Relaxed structures from a DFT study of the gas-phase protolysis NbCl5 + CH3CH(CH3)OH → Nb(CH3CH(CH3)O)Cl4 + HCl

They can include metastable forms and fragments. Learned potentials proposed many of the starting structures.

A free molecule (3 C, 4 Cl, 7 H, 1 Nb and 1 O atoms, singlet), relaxed in ωB97X-D3(BJ):
16
pbc="F F F"
Nb 1.303 1.603 1.018
C -0.295 -2.068 -0.108
H 0.693 -2.452 0.183
H -0.679 -2.683 -0.935
H -0.981 -2.164 0.748
C -0.199 -0.621 -0.556
H 0.518 -0.513 -1.387
C -1.528 0.015 -0.923
H -1.974 -0.524 -1.773
H -2.226 -0.029 -0.074
H -1.387 1.067 -1.217
O 0.381 0.142 0.53
Cl 0.652 1.531 3.244
Cl 2.035 1.86 -1.19
Cl 3.468 1.233 1.643
Cl 0.219 3.604 0.796

The reactants' complex (3 C, 5 Cl, 8 H, 1 Nb and 1 O atoms, singlet), relaxed in ωB97X-D3(BJ):
18
pbc="F F F"
Nb -0.499 0.718 2.306
Cl -0.917 2.92 1.747
Cl -2.743 0.245 1.889
Cl 1.757 1.085 1.983
Cl -0.079 -1.567 2.384
Cl -0.615 0.997 4.526
C -0.288 -1.545 -1.349
H -1.083 -1.202 -2.033
H 0.402 -2.176 -1.93
H -0.736 -2.16 -0.554
C 0.467 -0.368 -0.758
H 1.225 -0.726 -0.05
C 1.099 0.557 -1.782
H 1.595 1.4 -1.281
H 0.341 0.954 -2.477
H 1.851 0.007 -2.371
O -0.448 0.416 0.072
H -1.33 0.447 -0.322
